Relaxed surfaces of TmMnSi (Pnma)

Miller indices refer to the conventional cell with roughly a = 6.9 Å, b = 4.0 Å, c = 7.7 Å. A slab's termination, or an adsorbate's site, needn't be the most stable one. Unless it was free, the lattice is the bulk crystal's, which may come from another functional.

A (101) slab (12 Mn, 12 Si and 12 Tm atoms), relaxed in r2SCAN:
36
Lattice="4.0636 0 0 0 10.4393 0 0 0 29.1496" pbc="T T F"
Si 1.016 7.785 7.8
Tm 3.048 9.87 7.794
Tm 1.016 4.941 7.89
Mn 3.048 2.653 8.557
Si 1.016 1.226 8.831
Mn 3.048 7.105 9.014
Si 3.048 4.706 9.947
Mn 1.016 9.229 9.859
Mn 1.016 3.253 10.436
Tm 3.048 0.958 10.99
Tm 1.016 6.43 11.12
Si 3.048 8.503 11.168
Si 1.016 1.942 12.816
Tm 3.048 4.034 12.815
Tm 1.016 9.442 13.051
Mn 3.048 7.193 13.509
Si 1.016 5.765 14.015
Mn 3.048 1.235 14.153
Mn 1.016 3.268 14.997
Si 3.048 9.178 15.135
Mn 1.016 7.75 15.64
Tm 3.048 5.501 16.099
Tm 1.016 0.469 16.335
Si 3.048 2.562 16.334
Si 1.016 6.44 17.981
Tm 3.048 8.513 18.029
Tm 1.016 3.546 18.16
Mn 3.048 1.25 18.714
Si 1.016 10.237 19.203
Mn 3.048 5.714 19.291
Mn 1.016 7.837 20.136
Si 3.048 3.278 20.32
Mn 1.016 1.851 20.592
Tm 3.048 10.002 21.26
Tm 1.016 5.072 21.357
Si 3.048 7.158 21.35

A (102) slab (16 Mn, 16 Si and 16 Tm atoms, net moment 2.2 μB), relaxed in r2SCAN with the first 19 atoms held:
48
Lattice="4.0636 0 0 0 15.8124 0 0 0 29.7287" pbc="T T F"
Tm 1.016 15.209 12.233
Mn 3.048 1.862 12.553
Mn 1.016 4.085 12.682
Tm 3.048 6.55 13.002
Mn 3.048 13.237 13.397
Tm 3.048 10.042 13.805
Si 3.048 3.847 14.172
Si 3.048 15.636 14.295
Si 1.016 12.07 14.354
Si 1.016 8.047 14.477
Tm 1.016 1.852 14.843
Mn 1.016 14.469 15.252
Tm 1.016 5.344 15.647
Mn 3.048 7.809 15.967
Mn 1.016 10.032 16.095
Tm 3.048 12.497 16.415
Mn 3.048 3.372 16.81
Tm 3.048 0.177 17.219
Si 3.048 9.794 17.585
Si 1.016 11.842 8.038
Tm 1.016 9.219 8.845
Mn 3.048 11.719 9.221
Mn 1.016 13.904 9.312
Tm 3.048 0.552 9.733
Mn 3.048 7.332 10.196
Tm 3.048 4.141 10.458
Si 3.048 13.688 10.834
Si 1.016 6.102 10.907
Si 3.048 9.686 10.879
Si 1.016 2.098 11.057
Tm 1.016 11.686 11.436
Mn 1.016 8.515 11.795
Si 3.048 5.772 17.725
Si 1.016 2.247 17.813
Si 1.016 13.994 17.868
Tm 1.016 7.771 18.227
Mn 1.016 4.64 18.733
Tm 1.016 11.307 19.01
Mn 3.048 13.733 19.34
Mn 1.016 0.194 19.423
Tm 3.048 2.652 19.85
Mn 3.048 9.353 20.3
Tm 3.048 6.16 20.636
Si 3.048 15.775 20.791
Si 1.016 8.156 21.054
Si 3.048 11.813 21.098
Tm 1.016 13.827 21.493
Mn 1.016 10.511 21.853

A (201) slab (16 Mn, 16 Si and 16 Tm atoms), relaxed in r2SCAN:
48
Lattice="4.0636 0 0 0 17.1715 0 0 0 26.9535" pbc="T T F"
Si 1.016 2.21 7.795
Mn 3.048 3.57 7.905
Tm 1.016 5.873 7.984
Mn 1.016 16.798 7.96
Tm 1.016 13.591 8.364
Si 1.016 8.609 8.72
Si 3.048 15.504 8.853
Tm 3.048 10.632 9.217
Tm 3.048 1.23 9.665
Mn 3.048 7.625 9.677
Mn 1.016 3.549 9.946
Si 3.048 5.066 9.906
Mn 3.048 13.568 10.655
Si 1.016 12.053 10.802
Tm 1.016 15.894 10.967
Mn 1.016 9.43 11.089
Tm 1.016 6.386 11.509
Si 1.016 1.598 11.744
Si 3.048 8.371 12.146
Tm 3.048 3.58 12.437
Mn 3.048 0.488 12.737
Tm 3.048 11.23 12.745
Mn 1.016 13.492 12.944
Si 3.048 14.981 12.857
Mn 3.048 6.418 14.01
Si 1.016 4.928 14.096
Mn 1.016 2.25 14.216
Tm 1.016 8.679 14.21
Tm 1.016 16.329 14.516
Si 1.016 11.539 14.808
Si 3.048 1.14 15.209
Tm 3.048 13.524 15.445
Mn 3.048 10.48 15.866
Tm 3.048 4.015 15.987
Si 3.048 7.857 16.152
Mn 1.016 6.342 16.299
Si 1.016 14.844 17.048
Mn 3.048 16.36 17.008
Tm 1.016 1.507 17.289
Mn 1.016 12.285 17.277
Tm 1.016 9.278 17.738
Si 1.016 4.404 18.1
Si 3.048 11.302 18.235
Tm 3.048 6.316 18.59
Mn 3.048 3.111 18.993
Tm 3.048 14.037 18.971
Mn 1.016 16.339 19.049
Si 3.048 0.528 19.159

A (001) slab (8 Mn, 8 Si and 8 Tm atoms, net moment 2.5 μB), relaxed in r2SCAN:
24
Lattice="4.0636 0 0 0 6.8569 0 0 0 30.0015" pbc="T T F"
Tm 3.048 6.824 7.756
Si 1.016 1.877 8.267
Mn 1.016 4.378 8.61
Mn 3.048 2.466 9.559
Si 3.048 4.966 10.061
Tm 1.016 0.112 10.556
Tm 1.016 3.545 11.602
Si 3.048 1.513 12.15
Mn 3.048 5.838 12.541
Mn 1.016 1 13.53
Si 1.016 5.323 13.942
Tm 3.048 3.299 14.496
Tm 3.048 6.728 15.506
Si 1.016 1.895 16.059
Mn 1.016 4.428 16.471
Mn 3.048 2.41 17.461
Si 3.048 4.942 17.851
Tm 1.016 0.117 18.4
Tm 1.016 3.54 19.446
Si 3.048 1.537 19.941
Mn 3.048 5.895 20.443
Mn 1.016 0.95 21.391
Si 1.016 5.306 21.734
Tm 3.048 3.395 22.246
